Relaxed structures: Im-3m Na(110) on Pnma Pt2Ge3(001)

9 cells of Na(110) on 2 of Pt2Ge3(001), with [1-13] along [010]; the film is strained by +3.0% and −1.9% in the plane and −0.3% along its normal. The learned potential PET-MAD placed the film on the substrate, for up to three pairs of terminations. DFT then relaxed up to 6 Å on each side of the interface, with the rest of the substrate held and the rest of the film rigid, and the same atoms of each slab alone.

The interface (Ge48Na36Pt32), relaxed in r2SCAN+rVV10:
116
Lattice="6.8681 0 0 0 16.3716 0 0 0 35.84" pbc="T T F"
Ge 0.86 7.101 6.974
Ge 4.294 7.101 6.974
Ge 0.86 1.689 7.078
Ge 4.294 1.689 7.078
Ge 0.855 12.064 7.597
Ge 4.289 12.064 7.597
Pt 2.575 0.108 7.74
Pt 6.009 0.108 7.74
Pt 2.574 5.423 7.816
Pt 6.008 5.423 7.816
Pt 2.572 13.612 8.267
Pt 6.006 13.612 8.267
Ge 0.859 3.769 8.422
Ge 4.293 3.769 8.422
Pt 2.575 8.23 8.37
Pt 6.01 8.23 8.37
Ge 0.861 9.957 8.865
Ge 4.295 9.957 8.865
Ge 0.858 15.212 9.136
Ge 4.292 15.212 9.136
Ge 2.577 1.175 9.943
Ge 6.011 1.175 9.943
Ge 2.576 6.352 10.093
Ge 6.01 6.352 10.093
Ge 2.576 12.572 10.495
Ge 6.01 12.572 10.495
Pt 0.858 2.806 10.786
Pt 4.293 2.806 10.786
Pt 0.858 8.065 10.752
Pt 4.292 8.065 10.752
Pt 0.858 10.962 11.281
Pt 4.292 10.962 11.281
Pt 0.857 16.239 11.398
Pt 4.291 16.239 11.398
Ge 2.578 4.392 11.611
Ge 6.012 4.392 11.611
Ge 2.576 14.536 12.048
Ge 6.01 14.536 12.048
Ge 2.576 9.343 12.214
Ge 6.01 9.343 12.214
Ge 0.858 7.029 12.976
Ge 4.293 7.029 12.976
Ge 4.331 1.723 13.181
Ge 0.819 1.923 13.163
Ge 4.323 11.855 13.563
Ge 0.844 12.082 13.569
Pt 6.172 0.077 13.84
Pt 2.435 0.159 13.813
Pt 2.602 5.393 13.931
Pt 5.975 5.444 13.891
Pt 2.553 8.277 14.396
Pt 6.047 8.284 14.443
Pt 2.736 13.501 14.389
Pt 5.842 13.583 14.394
Ge 4.339 3.777 14.666
Ge 0.808 3.869 14.727
Ge 0.866 10.015 15.026
Ge 4.3 9.912 15.095
Ge 4.241 15.356 15.162
Ge 0.908 14.982 15.273
Ge 2.557 1.355 16.08
Ge 6.044 0.891 16.211
Ge 2.546 6.213 16.35
Ge 5.988 6.557 16.354
Ge 2.596 12.393 16.717
Pt 1.066 8.111 16.825
Ge 5.972 12.885 16.812
Pt 0.642 2.771 16.949
Pt 4.531 2.753 16.898
Pt 4.029 8.088 16.884
Pt 4.591 10.933 17.332
Pt 0.531 10.981 17.267
Pt 1.124 16.196 17.487
Pt 4.025 16.233 17.486
Ge 2.595 4.106 17.646
Ge 6.008 4.521 17.755
Ge 2.537 9.765 18.128
Ge 6.007 8.965 18.152
Ge 2.633 14.406 18.288
Ge 5.989 14.954 18.261
Na 5.998 1.525 19.249
Na 2.669 1.754 19.329
Na 4.224 6.225 19.279
Na 4.844 12.613 19.675
Na 1.055 7.612 19.833
Na 1.376 11.97 19.878
Na 0.747 4.265 20.18
Na 4.336 9.449 20.458
Na 0.961 15.357 20.502
Na 4.259 15.537 21.01
Na 4.935 2.805 22.668
Na 5.724 6.636 22.866
Na 1.339 1.349 22.977
Na 6.454 10.386 22.992
Na 3.271 12.352 23.028
Na 2.133 5.026 23.088
Na 2.571 8.568 23.154
Na 6.825 13.947 23.21
Na 6.047 0.372 25.965
Na 2.994 2.191 25.965
Na 6.81 4.01 25.965
Na 3.758 5.829 25.965
Na 0.705 7.648 25.965
Na 4.521 9.467 25.965
Na 1.468 11.287 25.965
Na 5.284 13.106 25.965
Na 2.231 14.925 25.965
Na 1.087 1.286 28.913
Na 4.902 3.105 28.913
Na 1.85 4.924 28.913
Na 5.666 6.743 28.913
Na 2.613 8.562 28.913
Na 6.429 10.381 28.913
Na 3.376 12.2 28.913
Na 0.324 14.019 28.913
Na 4.139 15.838 28.913

The strained slab of Im-3m Na(110) alone (Na36), relaxed in r2SCAN+rVV10:
36
Lattice="6.8681 0 0 0 16.3716 0 0 0 22.4" pbc="T T F"
Na 6.056 0.375 6.822
Na 3.004 2.2 6.819
Na 6.814 4.019 6.819
Na 3.764 5.839 6.823
Na 0.708 7.66 6.811
Na 4.523 9.484 6.827
Na 1.464 11.3 6.81
Na 5.288 13.12 6.825
Na 2.231 14.93 6.814
Na 1.103 1.279 9.705
Na 4.92 3.094 9.713
Na 1.868 4.916 9.709
Na 5.683 6.74 9.706
Na 2.618 8.556 9.702
Na 6.445 10.379 9.705
Na 3.385 12.185 9.702
Na 0.338 14.017 9.709
Na 4.144 15.824 9.704
Na 6.06 0.373 12.642
Na 3.007 2.192 12.642
Na 6.823 4.011 12.642
Na 3.771 5.83 12.642
Na 0.718 7.649 12.642
Na 4.534 9.468 12.642
Na 1.481 11.287 12.642
Na 5.297 13.106 12.642
Na 2.244 14.925 12.642
Na 1.1 1.286 15.59
Na 4.915 3.105 15.59
Na 1.863 4.924 15.59
Na 5.678 6.744 15.59
Na 2.626 8.562 15.59
Na 6.442 10.382 15.59
Na 3.389 12.201 15.59
Na 0.337 14.02 15.59
Na 4.152 15.839 15.59
